Relaxed structures: R-3m Bi2Te3(0001) on I4/mmm Bi2O2Te(103)

6 cells of Bi2Te3(0001) on 3 of Bi2O2Te(103), with [2-1-10] along [3-1-1]; the film is strained by +3.7% and +0.0% in the plane and −2.2% along its normal. The learned potential PET-MAD placed the film on the substrate, for up to three pairs of terminations. DFT then relaxed up to 6 Å on each side of the interface, with the rest of the substrate held and the rest of the film rigid, and the same atoms of each slab alone.

The interface (84 Bi, 48 O and 78 Te atoms), relaxed in r2SCAN+rVV10:
210
Lattice="1.9898 8.714 0 -11.939 0 0 0 0 67.2" pbc="T T F"
O -9.961 6.606 7.644
O -5.982 6.606 7.644
O -2.002 6.606 7.644
Bi -9.959 4.42 8.161
Bi -5.979 4.42 8.161
Bi -2 4.42 8.161
Te -7.966 1.726 8.265
Te -3.987 1.726 8.265
Te -0.007 1.726 8.265
Bi -7.992 7.449 8.418
Bi -4.012 7.449 8.418
Bi -0.033 7.449 8.418
O -7.969 5.284 8.947
O -3.989 5.284 8.947
O -0.009 5.284 8.947
O -9.953 4.036 10.36
O -5.973 4.036 10.36
O -1.994 4.036 10.36
Bi -9.947 1.733 10.806
Bi -5.967 1.733 10.806
Bi -1.987 1.733 10.806
Te -9.941 7.667 11.046
Te -5.962 7.667 11.046
Te -1.982 7.667 11.046
Bi -7.962 4.835 11.3
Bi -3.982 4.835 11.3
Bi -0.003 4.835 11.3
O -7.958 2.665 11.808
O -3.978 2.665 11.808
O 0.002 2.665 11.808
O -9.949 1.242 13.229
O -5.97 1.242 13.229
O -1.99 1.242 13.229
Bi -7.959 7.698 13.836
Bi -3.98 7.698 13.836
Bi 0 7.698 13.836
Te -9.949 4.917 13.954
Te -5.97 4.917 13.954
Te -1.99 4.917 13.954
Bi -7.959 2.137 14.071
Bi -3.98 2.137 14.071
Bi 0 2.137 14.071
O -9.949 8.593 14.678
O -5.969 8.593 14.678
O -1.99 8.593 14.678
O -7.959 7.23 16.128
O -3.98 7.23 16.128
O 0 7.23 16.128
Bi -7.959 4.971 16.736
Bi -3.98 4.971 16.736
Bi 0 4.971 16.736
Te -9.949 2.191 16.853
Te -5.97 2.191 16.853
Te -1.99 2.191 16.853
Bi -9.949 8.125 16.97
Bi -5.969 8.125 16.97
Bi -1.99 8.125 16.97
O -9.949 5.867 17.578
O -5.969 5.867 17.578
O -1.99 5.867 17.578
O -7.959 4.503 19.027
O -3.98 4.503 19.027
O 0 4.503 19.027
Bi -7.959 2.245 19.635
Bi -3.98 2.245 19.635
Bi 0 2.245 19.635
Te -7.959 8.179 19.752
Te -3.98 8.179 19.752
Te 0 8.179 19.752
Bi -9.949 5.399 19.869
Bi -5.97 5.399 19.869
Bi -1.99 5.399 19.869
O -9.949 3.14 20.477
O -5.97 3.14 20.477
O -1.99 3.14 20.477
O -7.959 1.777 21.926
O -3.98 1.777 21.926
O 0 1.777 21.926
Bi -9.949 8.233 22.534
Bi -5.969 8.233 22.534
Bi -1.99 8.233 22.534
Te -7.959 5.453 22.651
Te -3.98 5.453 22.651
Te 0 5.453 22.651
Bi -9.949 2.672 22.768
Bi -5.97 2.672 22.768
Bi -1.99 2.672 22.768
O -9.949 0.414 23.376
O -5.97 0.414 23.376
O -1.99 0.414 23.376
O -9.972 7.724 24.802
O -5.961 7.726 24.801
O -1.989 7.727 24.802
Bi -9.943 5.542 25.334
Bi -5.956 5.54 25.335
Bi -1.978 5.55 25.336
Te -7.967 2.715 25.577
Te -4.006 2.708 25.609
Te -0.026 2.719 25.569
Bi -7.931 8.649 25.769
Bi -3.963 8.649 25.759
Bi 0.035 8.644 25.752
O -7.952 6.359 26.23
O -3.974 6.355 26.266
O 0.002 6.364 26.257
O -9.944 5.101 27.653
O -5.954 5.078 27.663
O -1.973 5.102 27.657
Bi -9.912 2.929 28.231
Bi -5.921 2.937 28.234
Bi -1.926 2.933 28.205
Te -6.005 8.648 28.307
Te -9.95 8.646 28.368
Te -2.026 8.6 28.387
Bi -7.954 5.961 28.451
Bi -3.946 5.958 28.472
Bi 0.017 5.987 28.471
O -7.971 3.773 28.977
O -3.916 3.753 28.968
O 0.019 3.777 28.981
Te -2.439 0.961 31.522
Te -10.091 2.348 31.604
Te -5.811 3.882 31.641
Te -1.529 5.315 31.628
Te -9.127 6.7 31.632
Te -4.728 8.198 31.588
Bi -0.721 2.8 33.246
Bi -4.946 1.403 33.251
Bi -8.35 4.273 33.273
Bi -4.017 5.794 33.329
Bi 0.275 7.208 33.295
Bi -7.265 8.637 33.273
Te 0.075 0.39 35.256
Te -7.561 1.792 35.28
Te -3.23 3.28 35.294
Te 1.053 4.779 35.295
Te -6.578 6.186 35.292
Te -2.24 7.666 35.275
Bi -2.474 0.819 37.291
Bi -10.102 2.271 37.291
Bi -5.79 3.723 37.291
Bi -1.479 5.176 37.291
Bi -9.107 6.628 37.291
Bi -4.795 8.08 37.291
Te -5.019 1.278 38.968
Te -0.707 2.731 38.968
Te -8.335 4.183 38.968
Te -4.024 5.635 38.968
Te 0.288 7.088 38.968
Te -7.34 8.54 38.968
Te 0.079 0.394 41.915
Te -7.549 1.847 41.915
Te -3.238 3.299 41.915
Te 1.074 4.751 41.915
Te -6.554 6.204 41.915
Te -2.243 7.656 41.915
Bi -2.467 0.854 43.592
Bi -10.095 2.307 43.592
Bi -5.784 3.759 43.592
Bi -1.473 5.211 43.592
Bi -9.1 6.663 43.592
Bi -4.789 8.116 43.592
Te -5.013 1.322 45.591
Te -0.702 2.774 45.591
Te -8.329 4.227 45.591
Te -4.018 5.679 45.591
Te 0.293 7.131 45.591
Te -7.335 8.584 45.591
Bi 0.069 0.335 47.589
Bi -7.559 1.787 47.589
Bi -3.248 3.239 47.589
Bi 1.064 4.691 47.589
Bi -6.564 6.144 47.589
Bi -2.253 7.596 47.589
Te -2.476 0.794 49.265
Te -10.104 2.247 49.265
Te -5.792 3.699 49.265
Te -1.481 5.151 49.265
Te -9.109 6.604 49.265
Te -4.797 8.056 49.265
Te -5.006 1.363 52.213
Te -0.695 2.815 52.213
Te -8.323 4.267 52.213
Te -4.011 5.72 52.213
Te 0.3 7.172 52.213
Te -7.328 8.624 52.213
Bi 0.075 0.37 53.89
Bi -7.553 1.823 53.89
Bi -3.241 3.275 53.89
Bi 1.07 4.727 53.89
Bi -6.558 6.179 53.89
Bi -2.246 7.632 53.89
Te -2.475 0.805 55.888
Te -10.103 2.257 55.888
Te -5.792 3.71 55.888
Te -1.48 5.162 55.888
Te -9.108 6.614 55.888
Te -4.797 8.067 55.888
Bi -5.024 1.249 57.92
Bi -0.713 2.701 57.92
Bi -8.34 4.154 57.92
Bi -4.029 5.606 57.92
Bi 0.282 7.058 57.92
Bi -7.345 8.511 57.92
Te 0.057 0.248 59.585
Te -7.571 1.7 59.585
Te -3.259 3.153 59.585
Te 1.052 4.605 59.585
Te -6.576 6.057 59.585
Te -2.265 7.51 59.585

The strained slab of R-3m Bi2Te3(0001) alone (36 Bi and 54 Te atoms), relaxed in r2SCAN+rVV10:
90
Lattice="1.9898 8.714 0 -11.939 0 0 0 0 43.2" pbc="T T F"
Te -2.475 0.931 7.609
Te -10.104 2.383 7.609
Te -5.792 3.835 7.61
Te -1.48 5.288 7.609
Te -9.109 6.74 7.609
Te -4.797 8.192 7.609
Bi -5.019 1.385 9.276
Bi -0.708 2.838 9.276
Bi -8.336 4.29 9.276
Bi -4.024 5.742 9.276
Bi 0.287 7.195 9.276
Bi -7.341 8.647 9.276
Te 0.06 0.379 11.286
Te -7.567 1.831 11.286
Te -3.256 3.283 11.286
Te 1.055 4.736 11.286
Te -6.573 6.188 11.286
Te -2.261 7.64 11.286
Bi -2.485 0.811 13.297
Bi -10.113 2.264 13.297
Bi -5.802 3.716 13.297
Bi -1.49 5.168 13.297
Bi -9.118 6.62 13.297
Bi -4.807 8.073 13.297
Te -5.03 1.271 14.974
Te -0.719 2.723 14.974
Te -8.346 4.176 14.974
Te -4.035 5.628 14.974
Te 0.276 7.08 14.974
Te -7.351 8.533 14.974
Te 0.067 0.387 17.922
Te -7.56 1.839 17.922
Te -3.249 3.292 17.922
Te 1.062 4.744 17.922
Te -6.565 6.196 17.922
Te -2.254 7.649 17.922
Bi -2.479 0.847 19.598
Bi -10.107 2.299 19.598
Bi -5.795 3.752 19.598
Bi -1.484 5.204 19.598
Bi -9.112 6.656 19.598
Bi -4.8 8.108 19.598
Te -5.024 1.315 21.597
Te -0.713 2.767 21.597
Te -8.341 4.219 21.597
Te -4.029 5.672 21.597
Te 0.282 7.124 21.597
Te -7.346 8.576 21.597
Bi 0.057 0.327 23.595
Bi -7.57 1.779 23.595
Bi -3.259 3.232 23.595
Bi 1.052 4.684 23.595
Bi -6.575 6.136 23.595
Bi -2.264 7.589 23.595
Te -2.487 0.787 25.272
Te -10.115 2.239 25.272
Te -5.804 3.692 25.272
Te -1.492 5.144 25.272
Te -9.12 6.596 25.272
Te -4.809 8.049 25.272
Te -5.018 1.355 28.219
Te -0.706 2.808 28.219
Te -8.334 4.26 28.219
Te -4.023 5.712 28.219
Te 0.288 7.165 28.219
Te -7.339 8.617 28.219
Bi 0.064 0.363 29.896
Bi -7.564 1.815 29.896
Bi -3.253 3.267 29.896
Bi 1.059 4.72 29.896
Bi -6.569 6.172 29.896
Bi -2.258 7.624 29.896
Te -2.487 0.798 31.894
Te -10.114 2.25 31.894
Te -5.803 3.702 31.894
Te -1.492 5.155 31.894
Te -9.12 6.607 31.894
Te -4.808 8.059 31.894
Bi -5.035 1.241 33.926
Bi -0.724 2.694 33.926
Bi -8.352 4.146 33.926
Bi -4.04 5.598 33.926
Bi 0.271 7.051 33.926
Bi -7.357 8.503 33.926
Te 0.046 0.241 35.591
Te -7.582 1.693 35.591
Te -3.271 3.145 35.591
Te 1.04 4.598 35.591
Te -6.587 6.05 35.591
Te -2.276 7.502 35.591
